Relaxed surfaces of BaS14Sc12 (P4/mmm)

Miller indices refer to the conventional cell with roughly a = 5.2 Å, c = 19.5 Å. A slab's termination, or an adsorbate's site, needn't be the most stable one. Unless it was free, the lattice is the bulk crystal's, which may come from another functional.

A (001) slab with S12Sc10 beyond the crystal's formula (Ba2S40Sc34), relaxed in r2SCAN:
76
Lattice="7.3321 0 0 0 7.3321 0 0 0 40.7375" pbc="T T F"
S 5.499 5.499 7.619
S 1.833 1.833 7.839
S 5.499 1.833 7.838
S 1.833 5.499 7.838
Sc 3.667 3.667 8.155
Sc 7.318 3.68 8.172
Sc 3.68 7.318 8.172
Sc 7.331 7.331 8.155
Sc 1.833 1.833 10.533
Sc 5.499 1.833 10.52
Sc 1.833 5.499 10.52
S 3.684 3.684 10.597
S 7.321 3.677 10.632
S 3.677 7.321 10.632
S 7.314 7.314 10.597
Sc 0 0 13.105
Sc 3.666 3.666 13.105
S 1.833 1.833 13.197
S 5.499 1.833 13.208
Sc 7.327 3.672 13.211
S 1.833 5.499 13.208
S 5.499 5.499 13.249
Sc 3.672 7.327 13.211
S 0.002 0.002 15.725
S 3.664 3.664 15.725
S 3.666 0 15.796
S 0 3.666 15.796
Sc 1.833 1.833 15.903
Sc 5.499 1.833 15.923
Sc 1.833 5.499 15.923
Sc 5.499 5.499 15.906
Sc 3.666 0 18.271
Sc 0 3.666 18.271
S 1.833 1.833 18.446
S 5.499 1.833 18.454
S 1.833 5.499 18.454
S 5.499 5.499 18.458
Ba 0 0 20.369
Ba 3.666 3.666 20.369
S 1.833 1.833 22.28
S 5.499 1.833 22.283
S 1.833 5.499 22.283
S 5.499 5.499 22.292
Sc 3.666 0 22.466
Sc 0 3.666 22.466
Sc 1.833 1.833 24.832
Sc 5.499 1.833 24.815
Sc 1.833 5.499 24.815
Sc 5.499 5.499 24.835
S 3.666 0 24.942
S 0 3.666 24.942
S 3.668 3.668 25.013
S 7.33 7.33 25.013
Sc 3.661 0.006 27.527
S 1.833 1.833 27.488
S 5.499 1.833 27.529
Sc 0.006 3.661 27.527
S 1.833 5.499 27.529
S 5.499 5.499 27.541
Sc 0 0 27.632
Sc 3.666 3.666 27.632
S 0.018 0.018 30.14
S 3.655 0.011 30.106
S 3.648 3.648 30.14
S 0.011 3.655 30.106
Sc 5.499 1.833 30.217
Sc 1.833 5.499 30.217
Sc 5.499 5.499 30.205
Sc 0.001 0.001 32.583
Sc 3.652 0.014 32.565
Sc 0.014 3.652 32.565
Sc 3.665 3.665 32.583
S 5.499 1.833 32.9
S 1.833 5.499 32.9
S 5.499 5.499 32.899
S 1.833 1.833 33.119

A (001) slab with S6Sc6 beyond the crystal's formula (BaS20Sc18), relaxed in r2SCAN:
39
Lattice="5.1846 0 0 0 5.1846 0 0 0 40.7375" pbc="T T F"
S 2.592 0 7.775
S 0 2.592 7.775
Sc 0 0 8.145
Sc 2.592 2.592 8.156
Sc 2.592 0 10.472
Sc 0 2.592 10.472
S 0 0 10.596
S 2.592 2.592 10.646
Sc 0 0 13.118
S 2.592 0 13.19
S 0 2.592 13.19
Sc 2.592 2.592 13.25
S 0 0 15.722
S 2.592 2.592 15.8
Sc 2.592 0 15.91
Sc 0 2.592 15.91
Sc 2.592 2.592 18.261
S 2.592 0 18.45
S 0 2.592 18.45
Ba 0 0 20.369
S 2.592 0 22.287
S 0 2.592 22.287
Sc 2.592 2.592 22.476
Sc 2.592 0 24.828
Sc 0 2.592 24.828
S 2.592 2.592 24.938
S 0 0 25.016
S 2.592 0 27.547
S 0 2.592 27.547
Sc 2.592 2.592 27.487
Sc 0 0 27.619
S 0 0 30.141
S 2.592 2.592 30.092
Sc 2.592 0 30.265
Sc 0 2.592 30.265
Sc 0 0 32.592
Sc 2.592 2.592 32.581
S 2.592 0 32.962
S 0 2.592 32.962

A (001) slab with S2Sc2 beyond the crystal's formula (BaS16Sc14), relaxed in r2SCAN:
31
Lattice="5.1846 0 0 0 5.1846 0 0 0 35.3657" pbc="T T F"
S 0 0 7.732
S 2.592 2.592 7.783
Sc 2.592 0 8.123
Sc 0 2.592 8.123
Sc 0 0 10.412
Sc 2.592 2.592 10.514
S 2.592 0 10.599
S 0 2.592 10.599
S 0 0 13.068
S 2.592 2.592 13.131
Sc 2.592 0 13.217
Sc 0 2.592 13.217
Sc 2.592 2.592 15.607
S 2.592 0 15.77
S 0 2.592 15.77
Ba 0 0 17.683
S 2.592 0 19.596
S 0 2.592 19.596
Sc 2.592 2.592 19.758
Sc 2.592 0 22.149
Sc 0 2.592 22.149
S 2.592 2.592 22.234
S 0 0 22.298
S 2.592 0 24.766
S 0 2.592 24.766
Sc 2.592 2.592 24.851
Sc 0 0 24.954
Sc 2.592 0 27.243
Sc 0 2.592 27.243
S 0 0 27.634
S 2.592 2.592 27.583

A (001) slab with Ba beyond the crystal's formula (Ba2S14Sc12), relaxed in r2SCAN:
28
Lattice="5.1846 0 0 0 5.1846 0 0 0 35.3657" pbc="T T F"
Ba 0 0 8.215
S 2.592 0 9.789
S 0 2.592 9.789
Sc 2.592 2.592 10.037
Sc 2.592 0 12.416
Sc 0 2.592 12.416
S 0 0 12.502
S 2.592 2.592 12.464
Sc 2.592 2.592 14.977
Sc 0 0 15.149
S 2.592 0 15.061
S 0 2.592 15.061
S 0 0 17.683
Sc 2.592 0 17.683
Sc 0 2.592 17.683
S 2.592 2.592 17.683
Sc 0 0 20.217
S 2.592 0 20.304
S 0 2.592 20.304
Sc 2.592 2.592 20.389
S 0 0 22.864
Sc 2.592 0 22.95
Sc 0 2.592 22.95
S 2.592 2.592 22.902
Sc 2.592 2.592 25.328
S 2.592 0 25.577
S 0 2.592 25.577
Ba 0 0 27.151
